Relaxed structures: amorphous Nb78Ga15Ti7 oxide

A learned potential made each cell by melting and quenching, and DFT then relaxed it at 0 K.

A cell of the glass, with its volume free (Ga5Nb23O69Ti2), relaxed in r2SCAN+rVV10:
99
Lattice="11.4821 0 0 0 11.4821 0 0 0 11.4821" pbc="T T T"
O 10.342 8.939 0.055
O 5.668 4.634 0.293
O 9.239 6.458 0.513
O 4.316 0.643 0.634
O 0.253 4.517 0.663
Nb 7.531 5.21 0.721
O 0.831 7.478 0.755
Nb 5.636 8.589 0.759
O 4.12 9.604 0.858
O 6.648 6.868 1.292
O 8.594 3.907 1.41
O 6.761 2.002 1.522
Ti 1.305 5.667 1.462
Nb 10.219 7.763 1.69
Nb 5.169 1.398 2.124
O 4.003 2.757 2.462
O 10.998 9.293 2.563
O 11.209 6.407 2.716
O 5.812 8.568 2.691
O 2.153 10.247 2.749
Ga 7.599 3.169 2.839
O 2.071 4.885 2.84
O 6.725 4.918 2.765
O 8.763 7.844 2.913
Nb 5.972 6.67 3.207
O 5.218 11.273 3.265
O 4.209 6.506 3.622
Ga 3.026 3.63 3.738
Nb 1.01 9.424 3.74
O 6.341 2.135 4
O 1.653 7.541 4.098
O 8.804 2.74 4.213
O 11.227 4.274 4.388
O 2.109 2.33 4.662
Nb 0.122 6.1 4.695
O 6.876 7.076 4.814
O 3.861 8.956 4.803
Nb 8.895 8.041 4.884
O 10.75 8.021 4.853
O 4.331 3.97 4.999
O 9.366 5.94 5.02
Nb 4.926 10.639 4.963
O 8.711 9.84 5.247
O 11.18 1.256 5.302
O 1.023 10.525 5.261
Nb 3.192 7.347 5.38
O 3.497 0.075 5.538
Nb 10.407 2.911 5.488
O 6.881 4.276 5.457
O 1.935 5.507 5.497
Nb 1.617 0.879 5.697
Nb 7.236 2.231 5.65
O 6.239 0.346 5.856
O 6.207 9.404 6.049
O 4.67 6.281 6.086
O 8.559 0.969 6.295
Nb 8.259 5.336 6.463
Ti 7.741 10.819 6.526
O 8.883 3.458 6.622
Nb 5.077 4.294 6.597
O 11.308 6.397 6.634
O 8.169 7.581 6.702
O 1.906 7.925 6.727
O 0.141 3.461 6.812
Nb 6.1 7.604 6.837
Ga 1.706 4.359 6.968
O 5.97 2.693 7.093
O 4.219 8.195 7.318
O 1.887 1.304 7.418
O 3.349 3.613 7.426
O 6.556 5.679 7.399
O 9.236 5.598 8.033
Nb 0.759 7.243 8.026
O 7.843 10.413 8.246
O 1.454 5.426 8.502
O 6.236 8.052 8.69
Ga 2.865 2.283 8.822
O 11.478 8.793 8.822
O 4.356 5.915 8.965
Nb 4.099 7.883 9.221
O 2.249 7.813 9.512
Ga 7.553 9.142 9.501
O 8.824 7.845 9.582
O 3.193 0.689 9.683
O 1.364 2.983 9.678
Nb 9.326 6.114 9.843
O 4.307 9.728 9.764
O 10.323 4.243 9.921
O 4.046 3.33 9.951
O 11.332 6.601 9.967
Nb 0.58 4.528 10.216
O 7.725 5.207 10.309
Nb 4.242 4.975 10.642
Nb 0.488 8.639 10.721
Nb 3.382 10.884 10.95
O 4.749 7.297 11.047
O 1.591 10.144 11.048
O 6.922 9.451 11.211
O 2.516 5.353 11.404

A cell of the glass, with its volume free (Ga4Nb24O70Ti2), relaxed in r2SCAN+rVV10:
100
Lattice="11.1628 0 0 0 11.1628 0 0 0 11.1628" pbc="T T T"
O 5.793 8.528 0.273
Ga 10.617 8.657 0.272
O 4.608 4.86 0.389
O 9.772 3.186 0.552
Nb 10.396 1.527 0.734
O 3.333 0.748 0.795
O 2.493 3.103 1.217
O 1.089 8.621 1.164
Nb 2.211 10.051 1.211
O 0.553 4.984 1.299
O 6.78 4.878 1.503
O 0.556 0.11 1.582
O 9.456 9.174 1.602
O 9.313 5.708 1.733
O 3.807 9.397 1.98
O 4.725 6.873 2.148
Nb 5.8 8.514 2.222
O 4.927 2.929 2.438
Nb 4.818 5.069 2.398
O 6.947 10.118 2.402
O 9.424 0.774 2.514
Nb 3.688 1.631 2.512
O 0.102 2.454 2.482
Nb 1.366 3.973 2.61
O 7.218 7.365 2.637
O 3.049 4.939 2.905
Nb 8.038 5.567 2.975
Nb 8.74 10.169 2.966
O 2.304 10.948 3.074
O 8.447 3.64 3.428
Nb 0.483 0.758 3.535
O 2.291 2.283 3.593
O 4.66 0.53 3.845
O 6.055 5.128 3.907
O 10.773 10.231 3.973
O 5.039 8.749 4.057
Nb 3.479 9.76 4.244
O 1.035 4.536 4.456
O 8.918 6.171 4.526
O 8.485 9.222 4.61
Nb 8.659 2.332 4.716
O 1.99 8.714 4.671
O 7.746 0.592 4.778
O 10.479 1.677 4.937
O 6.449 2.735 5.187
O 1.41 0.5 5.252
Ga 5.858 0.892 5.27
Ga 0.356 9.225 5.39
O 3.906 4.689 5.574
Nb 5.832 4.417 5.857
O 3.649 10.4 5.945
Nb 2.11 4.275 5.997
O 10.508 7.816 6.004
Ti 7.829 9.829 6.24
O 8.8 3.263 6.252
Nb 8.97 6.835 6.283
O 6.107 10.331 6.257
O 7.048 5.63 6.351
O 2.465 2.496 6.613
Nb 0.847 1.405 6.803
O 0.303 3.389 6.794
O 4.965 1.206 6.973
O 7.876 8.175 7.016
O 0.32 10.267 6.996
O 1.864 5.595 7.25
O 9.572 5.569 7.51
O 8.687 10.81 7.521
O 5.402 3.681 7.64
Nb 4.519 10.459 7.682
Nb 9.94 3.732 7.937
O 10.346 1.61 7.97
O 4.187 6.781 8.208
O 2.99 9.488 8.167
O 1.645 0.705 8.425
O 1.032 7.895 8.575
O 5.644 9.221 8.631
Nb 5.195 2.166 8.724
Nb 1.058 9.773 8.7
O 8.481 2.9 8.839
Nb 2.47 6.648 8.828
O 6.762 0.978 8.879
Nb 8.644 0.983 8.875
O 4.176 0.47 9.198
O 10.823 4.292 9.516
O 3.448 2.719 9.697
O 6.17 6.285 9.794
Nb 5.084 7.85 9.797
O 10.796 9.714 9.915
O 2.123 5.295 10.032
Ti 2.435 1.135 10.195
O 6.113 3.067 10.198
O 3.319 7.754 10.355
O 2.091 10.4 10.447
O 8.405 5.039 10.522
O 9.182 0.638 10.658
O 0.779 1.713 10.744
Nb 6.597 4.76 10.784
O 10.446 6.962 10.769
Ga 3.086 4.067 10.936
Nb 10.25 5.185 11.134

A cell of the glass, with its volume free (Ga5Nb23O69Ti2), relaxed in r2SCAN+rVV10:
99
Lattice="11.1166 0 0 0 11.1166 0 0 0 11.1166" pbc="T T T"
O 10.281 1.879 0.036
Nb 7.277 5.443 0.343
O 5.788 9.576 0.256
O 3.85 3.478 0.416
O 0.342 10.642 0.477
O 8.908 4.06 0.62
O 6.564 7.245 0.664
O 3.814 7.154 0.784
Ti 5.491 3.084 0.955
O 1.156 6.079 0.982
Nb 0.642 1.56 1.241
O 8.851 6.303 1.295
O 10.588 8.483 1.26
Nb 10.544 5.037 1.533
O 6.175 4.768 1.63
O 0.466 3.428 1.739
O 8.291 9.045 1.691
Ga 2.334 7.221 1.836
Nb 6.491 9.073 2.039
O 1.966 9.004 2.081
O 1.915 0.404 2.312
Nb 0.187 10.01 2.447
O 10.519 0.58 2.542
O 5.97 2.201 2.485
Nb 9.18 7.623 2.839
O 4.53 9.129 2.754
O 6.609 10.716 2.849
O 10.701 6.33 2.915
O 9.46 4.125 3.025
O 7.191 7.614 3.345
Nb 3.136 10.202 3.324
O 2.493 6.473 3.468
O 10.065 9.04 3.651
O 4.104 0.658 3.822
O 3.383 3.901 4.031
Nb 6.34 1.168 4.059
O 1.235 10.07 4.216
O 8.092 1.877 4.343
Nb 8.4 3.73 4.411
O 6.843 4.762 4.467
Ga 3.709 2.255 4.768
O 8.93 6.545 4.769
Nb 2.944 5.46 4.898
O 4.798 6.366 5.078
O 3.274 9.32 5.091
Nb 6.938 6.586 5.151
O 5.467 2.304 5.261
O 1.011 4.852 5.41
O 6.49 10.965 5.521
O 0.11 7.513 5.738
O 6.186 8.367 5.685
O 2.325 2.094 5.914
O 9.389 4.162 5.902
Nb 1.352 8.992 5.855
Nb 10.539 5.82 6.043
O 2.523 7.229 6.039
Nb 4.34 7.977 6.241
O 10.885 10.115 6.287
O 3.175 4.623 6.845
O 7.241 6.322 6.918
Nb 1.38 3.203 7.074
Nb 6.784 10.107 7.103
O 8.418 0.362 7.184
O 11.073 1.901 7.177
O 8.299 8.892 7.237
O 4.773 9.607 7.233
Nb 10.194 0.23 7.453
O 2.025 9.531 7.476
O 0.13 4.706 7.684
O 9.697 6.435 7.701
O 4.542 6.84 7.708
Nb 4.046 5.139 8.529
Nb 8.052 7.511 8.524
Ga 3.475 10.033 8.504
O 2.054 2.95 8.72
O 6.333 10.966 8.679
O 9.069 3.149 8.914
O 4.603 3.389 8.897
Ti 9.742 4.867 8.899
O 3.484 0.619 9.009
O 6.44 8.135 9.04
O 10.498 10.594 9.137
O 2.574 5.619 9.456
O 8.146 5.734 9.561
O 3.756 8.756 9.74
O 0.843 8.05 9.874
O 9.107 8.347 9.911
Nb 3.498 2.18 10.012
O 5.358 5.839 9.978
Ga 1.143 6.291 10.278
O 10.749 5.197 10.387
Ga 6.187 0.043 10.477
Nb 10.687 9.2 10.533
Nb 8.597 2.464 10.614
Nb 4.99 7.66 10.586
O 6.82 3.473 10.729
O 7.79 0.828 10.904
O 5.051 1.392 11.006
O 1.95 1.724 11.059

A cell of the glass, with its volume free (Ga4Nb24O70Ti2), relaxed in r2SCAN+rVV10:
100
Lattice="11.2283 0 0 0 11.2283 0 0 0 11.2283" pbc="T T T"
O 7.162 0.723 0.247
O 4.472 1.552 0.183
Nb 1.403 4.534 0.348
O 2.383 11.094 0.353
Nb 1.929 9.372 0.544
O 10.978 3.416 0.676
O 5.426 6.896 0.801
O 6.048 3.867 0.893
O 10.978 5.835 0.885
O 2.547 5.916 1.015
O 0.094 9.255 0.982
Nb 10.069 1.69 1.24
O 8.696 3.063 1.314
O 8.565 9.795 1.291
O 5.94 9.896 1.344
Nb 9.556 4.805 1.353
O 3.261 8.627 1.616
Nb 4.718 2.434 1.779
O 7.844 5.768 1.901
O 0.555 1.219 1.988
Nb 5.848 5.576 1.988
Nb 7.289 11.208 2.047
Nb 5.141 8.483 2.178
O 1.612 4.122 2.431
O 4.329 4.296 2.444
O 8.964 0.785 2.467
O 6.035 1.428 2.603
O 3.181 1.964 2.743
Ti 2.76 5.572 2.812
O 6.667 7.64 3.02
O 4.432 6.607 3.09
O 9.678 5.187 3.312
Nb 1.342 2.277 3.355
O 10.61 2.844 3.53
Ti 8.071 6.334 3.726
O 1.883 6.91 3.744
O 4.647 9.579 3.707
O 7.305 10.436 3.852
O 6.485 5.353 3.998
O 9.028 7.98 4.04
O 1.403 1.109 4.752
O 1.827 9.703 4.835
Nb 10.405 4.112 4.939
O 3.412 5.087 4.907
Ga 4.978 6.149 4.947
O 10.054 10.555 4.872
O 1.194 3.707 4.979
Nb 8.553 9.488 4.957
Nb 2.141 7.984 5.281
Ga 0.53 10.909 5.431
O 8.922 5.796 5.475
O 4.075 7.763 5.457
Nb 5.191 9.791 5.485
O 0.205 7.658 5.555
O 5.605 0.408 5.777
O 6.743 8.934 5.871
O 4.001 2.575 6.12
O 9.527 3.06 6.116
Nb 2.806 3.931 6.321
O 11.183 5.223 6.526
O 5.944 5.907 6.537
Nb 9.991 7.063 6.47
O 9.092 8.685 6.688
O 4.036 9.868 6.969
O 6.836 2.678 7.134
Nb 5.393 1.607 7.236
O 0.41 11.201 7.224
O 2.064 8.092 7.308
O 1.506 3.403 7.616
O 3.637 5.104 7.616
Ga 8.636 2.787 7.878
O 8.993 0.756 8.196
Nb 5.288 5.927 8.231
Nb 11.205 4.306 8.269
O 9.109 4.669 8.31
O 10.298 6.88 8.345
O 6.141 0.35 8.547
Nb 3.237 8.924 8.48
O 4.081 2.025 8.676
O 10.492 2.62 8.687
O 7.219 6.862 8.718
Nb 10.906 0.493 8.817
O 4.547 7.633 8.801
O 3.402 10.737 9.255
O 5.894 4.635 9.389
Nb 8.761 6.324 9.409
O 1.248 1.264 9.586
O 7.817 2.478 9.62
O 10.866 10.04 9.623
Nb 7.633 0.435 9.665
O 0.756 5.048 9.766
O 8.229 9.936 9.874
Nb 3.076 1.189 10.044
O 2.193 8.595 10.108
Ga 7.046 3.781 10.591
O 8.465 5.032 10.841
O 9.291 7.589 10.778
O 9.839 0.724 10.899
O 2.473 3.171 11.039
Nb 9.68 9.365 11.131

A cell of the glass, with its volume free (Ga5Nb23O69Ti2), relaxed in r2SCAN+rVV10:
99
Lattice="11.4731 0 0 0 11.4731 0 0 0 11.4731" pbc="T T T"
O 8.581 7.844 0.003
Ga 2.854 1.252 0.235
O 4.738 4.319 0.164
O 7.844 5.078 0.495
O 5.22 10.324 0.455
O 4.775 1.541 0.638
O 0.999 1.637 0.603
O 10.495 11.45 0.594
Nb 8.233 3.295 0.762
O 7.445 1.355 1.458
O 3.968 6.904 1.475
O 7.635 10.514 1.496
Nb 5.889 0.259 1.555
O 9.752 2.11 1.572
Nb 8.147 8.643 1.625
O 6.374 8.133 1.679
Nb 0.84 11.094 1.653
O 2.589 0.212 1.795
Nb 9.19 0.308 2.184
O 1.284 9.396 2.468
O 9.626 9.71 2.604
O 7.81 3.48 2.68
Ti 4.964 7.681 2.81
O 11.195 0.362 2.967
O 8.556 7.615 3.238
O 5.344 11.331 3.246
O 1.9 6.618 3.663
O 3.814 8.845 3.692
O 5.645 6.3 3.763
O 8.647 0.617 3.874
Nb 1.825 8.429 3.968
O 1.361 3.291 4.213
O 6.387 8.74 4.202
O 10.193 3.127 4.385
Nb 8.407 3.443 4.435
Ti 9.732 8.829 4.357
O 8.154 5.321 4.542
O 11.403 8.392 4.482
Ga 1.652 5.059 4.627
Nb 7.194 6.94 4.683
Nb 5.291 10.226 4.93
Nb 0.278 2.198 5.28
O 3.363 5.032 5.328
O 1.106 0.437 5.421
O 11.465 5.446 5.404
O 7.596 2.173 5.515
O 9.271 10.19 5.482
O 9.166 7.471 5.686
O 2.044 9.198 5.691
O 6.634 11.106 5.682
O 3.833 11.189 5.777
Nb 8.555 0.421 5.962
O 10.133 1.28 6.181
Nb 10.059 5.944 6.449
O 6.695 7.017 6.422
O 4.975 8.947 6.421
O 5.911 4.504 6.493
Nb 2.159 10.925 6.568
O 8.9 4.509 6.772
O 0.764 2.845 6.884
Nb 4.087 4.947 6.991
O 2.282 6.1 7.467
O 2.44 0.936 7.825
O 3.273 3.534 7.778
Nb 5.679 8.049 7.852
O 8.196 11.424 7.863
Nb 7.122 4.309 7.983
O 10.952 6.354 7.996
O 7.76 2.535 8.132
O 4.741 6.466 8.074
O 1.36 10.051 8.168
O 7.388 8.433 8.546
Nb 1.831 2.474 8.705
Nb 1.265 6.035 8.937
O 5.622 3.989 9.046
O 7.887 5.643 9.049
O 4.727 9.341 9.03
Ga 8.341 9.886 8.991
O 0.987 4.256 9.262
Nb 7.538 1.196 9.438
O 10.085 9.726 9.406
O 5.479 1.155 9.475
O 0.341 1.651 9.563
Nb 0.422 9.5 9.691
O 0.718 7.704 9.883
Nb 4.913 10.819 10.118
O 7.082 10.809 10.055
O 9.168 1.083 10.242
O 2.829 6.129 10.211
O 3.059 2.518 10.256
O 3.217 11.354 10.431
Ga 5.017 2.85 10.459
O 5.829 6.885 10.605
Ga 7.63 6.416 10.696
O 7.06 2.65 10.81
O 9.863 3.468 11.13
Nb 10.772 1.776 11.209
Nb 4.32 6.051 11.301
O 0.991 10.182 11.294

A cell of the glass, with its volume free (Ga4Nb24O70Ti2), relaxed in r2SCAN+rVV10:
100
Lattice="10.9735 0 0 0 10.9735 0 0 0 10.9735" pbc="T T T"
O 3.524 1.557 0.052
O 8.98 3.587 0.111
Nb 5.336 1.87 0.325
O 4.392 5.218 0.307
Nb 1.627 1.885 0.397
O 2.165 3.651 0.798
O 4.066 9.547 0.859
O 10.025 5.813 1.094
O 8.796 8.268 1.114
O 0.46 8.254 1.158
O 7.031 2.205 1.341
O 7.889 10.45 1.563
Nb 3.381 4.842 1.791
O 0.902 1.405 1.986
Nb 8.571 3.414 1.981
O 1.983 6.093 1.984
O 4.493 3.084 2.09
O 5.189 0.571 2.171
Nb 0.186 6.723 2.182
O 7.549 4.743 2.585
O 1.879 9.934 2.613
Nb 3.753 10.086 2.563
Nb 7.053 0.594 2.731
O 10.283 3.635 2.777
O 7.291 7.472 3.005
Nb 8.414 8.911 2.962
O 4.753 5.498 3.133
O 9.974 10.43 3.247
O 8.358 1.944 3.416
O 2.288 3.747 3.438
O 10.059 7.834 3.401
O 4.532 8.673 3.361
Nb 0.633 0.151 3.547
O 3.113 0.948 3.647
Nb 4.225 2.359 3.837
O 7.155 10.152 3.928
Nb 6.433 5.925 3.992
O 0.083 5.756 4.071
Nb 0.622 3.7 4.22
O 5.974 1.782 4.383
O 2.481 7.46 4.406
O 0.423 1.897 4.56
O 8.277 5.986 5.035
O 5.873 7.294 5.133
O 1.129 10.251 5.105
Nb 3.908 7.998 5.211
O 6.488 4.487 5.279
Nb 9.982 7 5.285
O 8.595 8.496 5.301
Nb 7.719 2.229 5.421
O 3.872 3.318 5.421
O 3.959 10.062 5.372
O 9.003 3.539 5.628
O 1.296 4.325 6.029
O 8.291 0.623 6.054
O 0.17 8.048 6.234
O 3.986 6.178 6.298
Nb 3.136 4.628 6.644
Ti 7.301 8.386 6.704
Nb 7.847 4.932 6.794
O 9.907 5.72 6.81
O 2.895 8.483 6.942
Nb 1.011 9.786 6.936
O 5.729 9.179 7.004
O 6.999 2.796 7.059
Nb 4.184 10.421 7.223
O 7.451 6.725 7.38
O 2.36 0.038 7.457
O 10.601 10.798 7.464
O 4.993 1.069 7.599
Ga 0.309 4.899 7.737
Ga 8.816 10.96 7.705
O 10.758 3.039 7.766
Ga 5.393 2.826 8.036
O 6.039 4.776 7.965
O 1.959 5.87 8.016
O 3.693 3.68 8.125
O 8.193 9.302 8.13
O 8.55 4.345 8.618
Nb 2.871 7.5 8.711
O 1.086 8.727 8.658
O 8.601 1.314 8.94
O 3.951 9.417 8.971
O 4.582 6.779 9.112
Nb 9.684 2.779 9.198
O 10.811 4.9 9.585
O 9.309 7.165 9.62
Nb 5.658 5.329 9.736
O 5.664 3.188 9.938
O 10.047 9.829 10.237
O 0.17 2.112 10.271
Ti 9.282 5.454 10.291
O 6.629 8.65 10.329
Nb 8.487 8.671 10.311
Ga 5.122 9.645 10.346
O 5.874 0.389 10.416
O 2.31 7.717 10.437
O 7.213 5.759 10.496
Nb 0.873 9.234 10.528
O 1.645 10.821 10.808
